Relaxed point defects in Ca5Ge3O11 (P-1)

Each is one defect in a periodic cell, named by the atoms that it adds and removes. Nearby atoms may have rearranged, and its site needn't be the most stable one. Unless it was free, the lattice is the bulk crystal's, which may come from another functional.

Ge in place of one Ca atom (Ca29Ge19O66, charge +2), loosely relaxed in r2SCAN:
114
Lattice="8.4676 6.8162 -0.0013 -5.9065 0.6743 10.9418 6.5049 -6.1429 10.9605" pbc="T T T"
O 7.326 5.802 1.351
O 4.735 1.652 2.173
Ca 0.333 0.361 2.628
Ge 4.071 3.145 2.753
Ca 7.565 3.917 2.753
O 5.273 4.185 3.523
O 7.433 5.997 4.082
O 2.333 0.063 4.177
O 0.57 2.202 4.275
O 7.607 2.258 4.374
O 3.322 2.793 4.434
Ge 2.061 1.596 5.01
Ca 2.27 -1.839 5.386
Ca 3.71 4.97 5.419
Ca 5.661 2.564 5.458
Ge 7.392 5.939 5.825
Ge 5.909 -0.854 5.89
O 4.5 -1.898 6.332
O 5.984 4.884 6.276
O 0.382 -1.548 6.576
O -1.273 0.661 6.67
O 5.694 0.696 6.714
O 9.099 1.423 6.823
O 2.043 1.523 6.752
O 4.163 3.332 7.246
O 11.17 3.377 7.366
Ge 5.405 4.37 7.986
Ge 3.934 -2.357 8.054
Ca 0.742 0.269 8.248
Ca 2.004 3.545 8.232
Ca 8.923 3.596 8.184
Ca 7.674 0.33 8.261
Ca -2.846 1.081 8.296
Ca 11.094 1.2 8.394
Ca 4.188 1.181 8.452
O -0.247 3.332 8.618
O 6.673 3.364 8.62
O 5.253 -3.286 8.716
O 3.239 -0.915 8.738
O 4.698 5.809 8.68
O 10.272 -1.086 9.135
O 8.949 1.695 9.501
O 1.985 1.646 9.613
O 0.554 -1.573 9.78
O 5.979 0.511 9.804
O -1.147 0.612 9.781
O 12.825 0.623 9.8
O 1.996 5.204 9.827
O 7.945 -1.463 10.19
O 4.196 3.053 10.442
O 2.676 -3.861 10.569
Ge -0.724 -0.821 10.754
Ca 4.962 -4.14 10.916
Ge 6.379 -0.812 10.911
Ca -0.393 2.566 10.86
Ca 6.497 2.654 10.896
Ge 9.757 -1.518 10.975
Ca 2.636 -1.402 11.004
Ge 9.761 1.971 11.038
Ca 4.149 5.428 10.975
Ge 8.343 -4.57 11.144
Ge 2.832 2.14 11.11
O 11.661 -1.807 11.299
O 5.003 -1.823 11.366
O 6.438 4.985 11.392
O 10.011 0.272 11.718
O 3.202 0.678 12.045
O -3.693 0.753 12
O 7.036 -3.911 12.131
O 1.593 2.918 12.124
O 8.633 2.715 12.171
O 0.05 -0.262 12.271
O 6.9 -0.207 12.481
O 9.365 -2.016 12.827
O 4.232 -4.513 13.161
O 5.8 2.336 13.177
O 3.891 4.832 13.241
O 2.384 -2.008 13.289
Ca -2.016 0.183 13.47
Ca 4.876 0.202 13.529
Ca 11.873 0.195 13.515
Ca 0.125 -2.245 13.618
Ca 1.416 1.042 13.618
Ca 7.062 -2.215 13.68
Ca 8.273 1.058 13.706
Ge 3.642 -3.05 13.896
Ge 5.156 3.8 13.862
O -2.057 -1.979 14.575
O 4.891 -2.008 14.62
O 0.099 -0.148 15.092
O 10.282 0.715 15.125
O 7.019 -0.195 15.18
O 3.343 0.714 15.169
O 8.674 2.942 15.294
O 3.073 -3.536 15.615
O 4.559 3.325 15.578
Ge 1.654 -4.575 16.028
Ge 3.172 2.248 16.028
Ca 3.259 -1.198 16.337
Ca 6.815 3.293 16.509
Ca 5.324 -3.514 16.564
Ge 6.927 -0.166 16.917
O 5.442 -1.092 17.435
O 1.44 -0.847 17.65
O 8.369 -0.881 17.653
O 6.795 1.398 17.718
O 1.621 -4.688 17.771
O 3.698 -2.757 18.344
Ge 4.958 -1.777 19.096
Ca 1.555 -2.544 19.213
Ca 8.778 0.933 19.27
O 1.724 -4.418 20.537
O 3.782 -2.77 21.546
Ge 7.208 -0.157 21.702

Ge in place of one Ca atom (Ca29Ge19O66, charge +1, atomic moments summing to 0.8 μB), loosely relaxed in r2SCAN:
114
Lattice="8.4676 6.8162 -0.0013 -5.9065 0.6743 10.9418 6.5049 -6.1429 10.9605" pbc="T T T"
O 5.199 4.335 0.337
O 7.354 5.803 1.362
O 4.777 1.631 2.205
Ca 0.341 0.377 2.634
Ge 4.112 3.101 2.847
Ca 7.568 3.918 2.767
O 5.325 4.16 3.58
O 7.467 6.004 4.108
O 2.327 0.037 4.204
O 0.639 2.23 4.279
O 7.624 2.239 4.373
O 3.438 2.697 4.543
Ge 2.095 1.573 5.044
Ca 2.256 -1.874 5.396
Ca 3.735 4.943 5.422
Ca 5.721 2.562 5.526
Ge 7.403 5.934 5.849
Ge 5.893 -0.865 5.878
O 4.493 -1.922 6.326
O 5.99 4.891 6.301
O 0.383 -1.561 6.608
O -1.26 0.665 6.68
O 5.683 0.671 6.726
O 9.071 1.407 6.835
O 2.044 1.507 6.786
O 4.174 3.338 7.285
O 11.139 3.359 7.333
Ge 3.908 -2.398 8.044
Ge 5.41 4.384 8.017
Ca 2.006 3.558 8.242
Ca 8.94 3.578 8.232
Ca 0.712 0.287 8.263
Ca 7.68 0.271 8.319
Ca -2.851 1.107 8.296
Ca 4.157 1.166 8.432
Ca 11.078 1.171 8.399
O -0.246 3.322 8.615
O 6.691 3.387 8.634
O 5.2 -3.391 8.661
O 3.24 -0.943 8.725
O 4.711 5.83 8.697
O 1.995 1.643 9.62
O 8.999 1.658 9.564
O 0.529 -1.545 9.771
O -1.163 0.632 9.794
O 5.901 0.594 9.813
O 12.816 0.653 9.822
O 1.995 5.242 9.806
O 7.6 -1.591 9.876
O 2.661 -3.725 10.531
O 4.17 3.109 10.46
Ge -0.747 -0.809 10.759
Ge 6.283 -0.827 10.816
Ca 4.932 -4.095 10.909
Ca -0.407 2.581 10.871
Ca 6.478 2.661 10.899
Ge 9.814 -1.549 10.995
Ca 2.598 -1.357 11.001
Ca 4.126 5.461 10.986
Ge 8.32 -4.574 11.14
Ge 9.799 2.074 11.097
Ge 2.829 2.162 11.118
O 4.904 -1.785 11.383
O 6.403 5.016 11.393
O 10.189 0.555 11.977
O -3.711 0.766 12.028
O 7.009 -3.907 12.117
O 3.186 0.706 12.063
O 8.569 2.819 12.136
O 1.581 2.938 12.123
O 0.045 -0.262 12.27
O 6.928 -0.241 12.369
O 9.391 -2.051 13.006
O 4.267 -4.498 13.166
O 5.764 2.326 13.155
O 2.372 -2.002 13.294
O 3.887 4.839 13.262
Ca -2.02 0.176 13.486
Ca 4.899 0.185 13.485
Ca 0.117 -2.238 13.628
Ca 7.088 -2.202 13.64
Ca 11.894 0.215 13.551
Ca 8.359 1.021 13.608
Ca 1.4 1.058 13.621
Ge 3.646 -3.037 13.876
Ge 5.146 3.786 13.861
O -2.062 -2 14.576
O 4.903 -2.006 14.597
O 7.055 -0.176 15.123
O 0.056 -0.131 15.079
O 3.365 0.699 15.162
O 10.312 0.693 15.168
O 8.679 2.919 15.271
O 3.076 -3.539 15.596
O 4.562 3.303 15.58
Ge 1.658 -4.582 16.021
Ge 3.181 2.222 16.038
Ca 3.279 -1.213 16.328
Ca 5.334 -3.537 16.515
Ca 6.822 3.263 16.5
Ge 6.95 -0.19 16.861
O 5.502 -1.184 17.342
O 1.44 -0.864 17.584
O 8.387 -0.883 17.629
O 6.764 1.356 17.693
O 1.605 -4.68 17.763
O 3.708 -2.776 18.308
Ge 4.98 -1.783 19.03
Ca 1.515 -2.548 19.17
Ca 8.747 0.962 19.258
O 4.387 -0.392 19.933
O 1.719 -4.434 20.529
O 3.782 -2.809 21.58
Ge 7.222 -0.13 21.711
